Relaxed surfaces of K2Si4O9 (P63/m)

Miller indices refer to the conventional cell with roughly a = 6.6 Å, c = 9.5 Å. A slab's termination, or an adsorbate's site, needn't be the most stable one. Unless it was free, the lattice is the bulk crystal's, which may come from another functional.

A (10-11) slab (12 K, 54 O and 24 Si atoms), relaxed in r2SCAN with the first 38 atoms held:
90
Lattice="6.6152 0 0 3.3076 11.1219 0 0 0 30.0949" pbc="T T F"
O 5.477 8.766 12.319
K 3.308 10.807 12.494
O 2.471 1.381 12.69
O 6.919 2.961 12.725
O 8.057 8.494 12.77
Si 5.291 2.791 13.006
O 4.144 6.708 13.081
O 4.769 4.29 13.175
Si 1.667 2.485 13.515
Si 3.308 5.22 13.592
Si 4.948 7.954 13.669
O 1.846 6.15 14.009
O 2.471 3.732 14.103
Si 7.94 7.648 14.178
O 5.173 1.946 14.414
O 6.311 7.479 14.459
O 4.144 9.059 14.494
K 6.615 10.754 14.69
O 1.138 1.674 14.865
O 3.933 5.404 15.25
O 8.461 8.501 15.422
O 9.298 10.856 15.431
Si 6.272 1.304 15.482
K 6.615 4.702 15.508
Si 3.308 9.305 16.047
K 3.308 2.787 16.586
Si 3.65 6.185 16.613
O 3.933 7.755 16.663
O 4.769 10.11 16.673
O 5.99 2.085 16.844
O 2.17 5.815 17.229
K 6.615 7.856 17.404
O 3.612 0.01 17.635
O 9.087 9.552 17.601
O 4.75 5.543 17.681
Si 5.291 10.962 17.917
O 7.451 3.757 17.991
O 1.461 1.339 18.086
O 3.094 5.583 7.575
K 5.877 2.22 7.694
O 6.303 5.023 7.825
O 1.137 0.651 7.916
O 7.616 7.28 7.987
Si 8.004 5.747 8.13
Si 4.732 5.685 8.265
O 5.136 7.224 8.432
O 7.59 9.586 8.565
Si 6.468 8.312 8.813
O 5.253 9.423 9.185
Si 4.582 10.929 9.21
O 4.194 1.048 9.575
O 1.645 5.159 9.616
Si 8.073 10.674 9.64
O 4.343 5.01 9.737
O 9.668 10.538 9.847
O 2.717 2.961 10.435
O 6.931 7.8 10.391
K 3.36 7.851 10.385
O 1.931 0.511 10.545
Si 2.919 4.527 10.465
Si 3.203 1.496 10.987
O 7.486 10.261 11.159
Si 6.935 8.835 11.627
K 6.554 5.452 11.657
O 4.687 1.904 11.815
O 2.719 5.126 11.921
Si 8.271 10.66 18.445
Si 6.728 2.205 18.487
Si 1.587 5.045 18.55
O 5.711 0.874 18.968
Si 4.519 4.994 19.218
O 7.273 6.156 19.217
O 5.151 10.111 19.286
O 5.258 3.547 19.392
O 2.918 4.66 19.418
O 7.734 9.925 19.817
K 3.157 8.038 20.044
O 7.229 2.415 20.155
O 4.931 5.945 20.424
O 5.986 8.028 20.491
Si 6.217 9.621 20.507
K 3.18 1.735 20.638
Si 6.7 6.464 20.796
Si 6.13 3.365 20.926
O 6.841 4.755 21.338
K 6.523 0.212 21.738
O 7.936 6.967 21.673
O 5.898 10.516 21.748
O 5.201 2.651 21.962
K 2.797 5.095 22.375

A (10-10) slab (8 K, 36 O and 16 Si atoms), relaxed in r2SCAN:
60
Lattice="6.6152 0 0 0 9.5329 0 0 0 26.9114" pbc="T T F"
O 4.769 7.15 7.85
K 6.355 4.923 8.208
K 6.355 9.377 8.208
O 0.62 2.383 8.311
Si 3.522 7.15 8.754
O 2.678 5.832 9.129
O 2.678 8.467 9.129
O 4.152 1.077 9.448
O 4.152 3.69 9.448
Si 1.069 2.383 9.803
Si 4.645 2.383 10.269
O 1.785 1.024 10.402
O 1.785 3.743 10.402
Si 3.187 4.771 10.408
Si 3.187 9.528 10.408
O 4.682 5.809 10.631
O 4.682 8.491 10.631
O 6.212 2.383 10.73
O 0.285 7.15 10.959
Si 5.286 7.15 11.245
O 2.442 5.754 11.715
O 2.442 8.545 11.715
O 3.979 1.15 11.812
O 3.979 3.617 11.812
Si 1.661 7.15 11.832
K 0.09 0.507 12.494
K 0.09 4.259 12.494
Si 3.637 2.383 12.79
O 5.184 7.15 12.907
O 1.146 7.15 13.438
O 2.162 2.383 13.473
O 4.738 2.383 14.004
Si 6.285 7.15 14.121
K 3.218 5.274 14.418
K 3.218 9.026 14.418
Si 1.647 2.383 15.079
O 5.944 5.916 15.099
O 5.944 8.383 15.099
O 0.866 0.988 15.197
O 0.866 3.779 15.197
Si 4.637 2.383 15.666
O 3.023 2.383 15.952
O 3.711 7.15 16.181
O 5.241 1.042 16.281
O 5.241 3.724 16.281
Si 0.121 0.004 16.503
Si 0.121 4.762 16.503
O 1.523 5.79 16.509
O 1.523 8.509 16.509
Si 5.278 7.15 16.643
Si 2.238 7.15 17.108
O 5.771 5.843 17.463
O 5.771 8.456 17.463
O 0.63 1.066 17.782
O 0.63 3.701 17.782
Si 6.401 2.383 18.157
O 2.688 7.15 18.601
K 3.568 0.156 18.703
K 3.568 4.61 18.703
O 5.154 2.383 19.062

A (10-11) slab (12 K, 54 O and 24 Si atoms), relaxed in r2SCAN with the first 38 atoms held:
90
Lattice="6.6152 0 0 3.3076 11.1219 0 0 0 30.1161" pbc="T T F"
O 4.769 1.939 11.959
O 2.682 5.036 12.13
O 5.477 8.766 12.515
K 3.308 10.807 12.69
O 2.471 1.381 12.887
O 6.919 2.961 12.921
O 8.057 8.494 12.967
Si 5.291 2.791 13.203
O 4.144 6.708 13.277
O 4.769 4.29 13.372
Si 1.667 2.485 13.712
Si 3.308 5.22 13.788
Si 4.948 7.954 13.865
O 1.846 6.15 14.205
O 2.471 3.732 14.3
Si 7.94 7.648 14.374
O 5.173 1.946 14.61
O 6.311 7.479 14.656
O 4.144 9.059 14.69
K 6.615 10.754 14.886
O 1.138 1.674 15.062
O 3.933 5.404 15.447
O 8.461 8.501 15.618
O 9.298 10.856 15.628
Si 6.272 1.304 15.678
K 6.615 4.702 15.705
Si 3.308 9.305 16.244
K 3.308 2.787 16.782
Si 3.65 6.185 16.809
O 3.933 7.755 16.86
O 4.769 10.11 16.869
O 5.99 2.085 17.041
O 2.17 5.815 17.426
K 6.615 7.856 17.601
O 3.612 0.01 17.831
O 9.087 9.552 17.797
O 4.75 5.543 17.877
Si 5.291 10.962 18.113
K 3.103 2.307 7.508
O 3.443 5.233 7.682
O 6.291 4.851 8.118
O 1.251 0.766 8.198
O 7.616 7.175 8.202
Si 7.848 5.584 8.268
Si 4.791 5.557 8.513
O 5.191 7.111 8.731
O 7.609 9.525 8.752
Si 6.486 8.221 9.014
O 5.256 9.389 9.286
Si 4.624 10.886 9.395
O 4.19 1.022 9.746
K 6.563 2.569 9.805
O 1.7 5.12 9.783
Si 8.079 10.636 9.802
O 9.684 10.569 9.985
O 4.415 4.959 10.064
O 2.712 2.909 10.58
K 3.342 7.78 10.557
O 6.956 7.808 10.605
Si 2.951 4.501 10.669
O 1.941 0.465 10.759
Si 3.218 1.464 11.218
O 7.5 10.268 11.337
Si 6.941 8.842 11.839
K 6.614 5.556 12.027
O 1.552 1.375 18.084
O 7.388 3.771 18.13
Si 6.816 2.165 18.632
Si 8.282 10.661 18.646
Si 1.561 5.031 18.745
O 5.835 0.823 19.104
Si 4.471 4.947 19.407
O 7.324 6.184 19.462
O 5.127 10.172 19.503
O 5.214 3.524 19.63
O 2.889 4.605 19.567
O 7.747 9.946 20.026
O 7.312 2.419 20.249
O 4.879 5.997 20.537
O 6.015 8.069 20.631
Si 6.218 9.679 20.695
K 3.018 7.846 20.905
Si 6.525 6.382 20.967
Si 6.167 3.284 21.074
O 6.763 4.731 21.453
K 6.519 0.134 21.798
K 2.935 2.072 21.958
O 5.905 10.531 21.966
O 7.494 6.975 22.111
O 5.427 2.438 22.153

A (0001) slab (16 K, 72 O and 32 Si atoms), relaxed in r2SCAN with the first 68 atoms held:
120
Lattice="6.6152 0 0 0 11.4579 0 0 0 34.6258" pbc="T T F"
O 5.99 1.327 12.546
O 2.471 4.524 12.546
O 4.769 5.607 12.546
O 2.682 7.056 12.546
O 5.779 10.253 12.546
O 1.461 11.336 12.546
K 3.308 1.91 13.015
K 0 7.639 13.015
Si 0 0 13.558
Si 3.308 5.729 13.558
K 0 3.819 14.101
K 3.308 9.548 14.101
O 5.154 0.122 14.57
O 0.836 1.205 14.57
O 3.933 4.402 14.57
O 1.846 5.851 14.57
O 4.144 6.934 14.57
O 0.625 10.131 14.57
O 3.004 0.42 15.941
Si 4.632 0.749 15.941
Si 1.64 1.343 15.941
O 4.75 2.391 15.941
O 2.17 2.918 15.941
Si 3.65 3.637 15.941
O 6.311 6.149 15.941
Si 1.325 6.478 15.941
Si 4.948 7.072 15.941
O 1.442 8.12 15.941
O 5.477 8.647 15.941
Si 0.343 9.366 15.941
O 5.154 0.122 17.313
O 0.836 1.205 17.313
O 3.933 4.402 17.313
O 1.846 5.851 17.313
O 4.144 6.934 17.313
O 0.625 10.131 17.313
K 0 3.819 17.782
K 3.308 9.548 17.782
Si 0 0 18.325
Si 3.308 5.729 18.325
K 3.308 1.91 18.867
K 0 7.639 18.867
O 5.99 1.327 19.336
O 2.471 4.524 19.336
O 4.769 5.607 19.336
O 2.682 7.056 19.336
O 5.779 10.253 19.336
O 1.461 11.336 19.336
Si 6.272 2.092 20.708
O 1.138 2.811 20.708
O 5.173 3.338 20.708
Si 1.667 4.386 20.708
Si 5.291 4.98 20.708
O 0.304 5.309 20.708
Si 2.965 7.821 20.708
O 4.446 8.54 20.708
O 1.866 9.067 20.708
Si 4.975 10.115 20.708
Si 1.983 10.709 20.708
O 3.612 11.038 20.708
O 5.99 1.327 22.079
O 2.471 4.524 22.079
O 4.769 5.607 22.079
O 2.682 7.056 22.079
O 5.779 10.253 22.079
O 1.461 11.336 22.079
K 3.308 1.91 22.548
K 0 7.639 22.548
K 6.109 2.351 6.776
O 3.248 5.832 7.539
O 6.581 0.026 7.577
O 4.443 3.5 8.125
K 4.186 8.098 8.223
K 0.795 6.133 8.394
Si 3.753 4.831 8.646
Si 6.606 11.39 9.126
K 3.307 1.671 9.32
O 2.493 4.367 9.738
O 6.027 1.313 9.845
O 4.818 5.569 9.76
O 2.448 7.239 9.793
O 5.692 10.19 9.786
O 1.486 11.208 9.805
O 0.353 5.272 11.142
Si 6.275 2.139 11.216
O 1.162 2.775 11.209
O 5.178 3.353 11.226
Si 1.71 4.345 11.153
Si 5.341 4.995 11.18
Si 2.834 7.834 11.171
O 4.368 8.515 11.187
Si 4.93 10.034 11.217
Si 2.022 10.667 11.24
O 3.627 11.044 11.189
O 1.812 9.103 11.439
Si 3.226 5.669 22.963
Si 0.089 0.041 23.146
O 1.932 6.14 24.043
O 1.235 0.994 24.102
K 6.593 3.802 24.088
O 3.797 4.539 24.094
O 0.536 9.912 24.099
K 3.714 9.944 24.14
O 5.336 0.516 24.236
O 4.669 7.283 24.741
Si 3.288 3.917 25.529
Si 5.021 1.372 25.638
O 2.02 2.891 25.647
Si 1.914 6.548 25.593
Si 0.952 9.589 25.623
Si 1.606 1.115 25.693
O 1.998 8.218 25.726
O 4.659 3.04 25.816
Si 5.81 7.454 25.752
O 3.464 0.822 25.904
O 0.293 6.319 26.033
O 6.551 1.416 26.307
O 2.821 5.375 26.328
O 6.207 8.883 26.344
O 1.515 10.907 26.309

A (11-22) slab (16 K, 72 O and 32 Si atoms), relaxed in r2SCAN with the first 56 atoms held:
120
Lattice="11.4579 0 0 0 11.6033 0 0 0 29.3369" pbc="T T F"
O 7.056 3.218 12.014
O 6.934 0.722 12.061
O 9.067 4.81 12.125
Si 10.709 4.743 12.222
K 1.91 2.476 12.261
K 3.819 8.278 12.261
O 8.647 10.439 12.375
O 11.336 6.168 12.575
O 0.122 0.147 12.891
Si 7.821 4.184 13.028
O 10.131 8.307 13.041
O 6.149 9.963 13.06
O 1.205 8.186 13.215
O 4.524 5.592 13.405
O 11.038 3.815 13.56
O 7.056 5.471 13.578
Si 9.366 9.594 13.591
O 5.607 2.028 13.728
O 5.851 7.611 14.045
O 8.54 3.339 14.245
K 1.91 5.5 14.359
Si 6.478 9.035 14.398
K 3.819 11.302 14.359
O 8.12 8.968 14.494
O 10.253 1.452 14.558
O 10.131 10.56 14.605
Si 0 0.145 14.668
O 1.327 1.332 14.732
Si 10.115 3.038 14.68
Si 5.729 5.946 14.668
Si 1.343 8.855 14.657
O 3.338 2.925 14.842
O 1.205 10.44 14.779
Si 4.98 2.858 14.939
K 7.639 0.59 14.978
K 9.548 6.392 14.978
O 2.918 8.553 15.092
O 5.607 4.282 15.292
O 5.851 9.864 15.608
Si 2.092 2.298 15.746
O 4.402 6.421 15.759
O 0.42 8.078 15.777
O 6.934 6.301 15.932
O 10.253 3.706 16.122
O 5.309 1.929 16.277
O 1.327 3.586 16.295
Si 3.637 7.709 16.309
O 11.336 0.143 16.446
O 0.122 5.725 16.762
O 2.811 1.454 16.962
K 7.639 3.614 17.076
Si 0.749 7.149 17.115
K 9.548 9.416 17.076
O 2.391 7.082 17.212
O 4.402 8.675 17.323
O 4.524 11.17 17.276
O 0.951 1.769 8.022
K 3.075 3.439 8.047
K 1.272 8.329 8.123
O 4.944 5.632 8.182
O 1.666 10.676 8.241
K 10.981 3.669 8.641
Si 1.366 0.493 8.837
O 1.573 5.378 8.911
Si 4.737 6.526 9.409
O 5.674 8.033 9.385
O 2.874 1.009 9.613
O 3.285 7.176 9.806
Si 5.583 9.504 9.871
O 4.3 10.351 10.055
Si 1.993 6.122 10.213
O 0.451 0.308 10.274
O 6.901 10.068 10.521
Si 3.504 0.103 10.739
O 0.931 7.271 10.734
O 5.283 5.941 10.884
O 11.416 4.069 11.012
O 0.106 9.471 11.388
O 2.785 5.296 11.474
K 7.724 7.032 11.516
O 4.593 0.943 11.581
Si 0.669 10.993 11.579
O 4.631 3.401 11.734
O 2.421 10.98 11.734
Si 4.366 5.004 11.904
Si 7.139 10.788 12.014
Si 5.77 2.114 12.106
Si 0.101 7.869 12.067
Si 5.716 9.825 17.242
Si 11.367 3.935 17.263
Si 7.076 6.902 17.431
Si 4.397 1.212 17.491
O 6.852 8.498 17.51
O 6.982 10.87 17.705
O 9.091 0.809 17.813
Si 10.758 0.889 17.772
O 8.738 6.589 17.819
K 2.023 10.577 17.821
O 11.351 2.384 17.961
O 0.176 8.027 18.372
O 6.227 6.02 18.471
O 10.488 4.597 18.573
K 4.043 4.511 18.762
Si 7.997 11.543 18.801
O 4.64 1.914 18.854
Si 9.344 5.633 19.051
O 11.26 11.566 19.066
O 9.047 10.319 19.379
O 8.137 4.926 19.801
Si 10.871 8.029 19.768
O 7.339 0.622 20.015
Si 6.701 5.897 20.137
O 10.154 6.698 20.109
Si 10.343 10.895 20.291
O 7.21 7.306 20.62
O 11.101 9.324 20.576
O 5.612 4.963 20.769
K 6.051 2.469 21.03
K 7.493 9.662 21.557
O 10.071 11.523 21.652
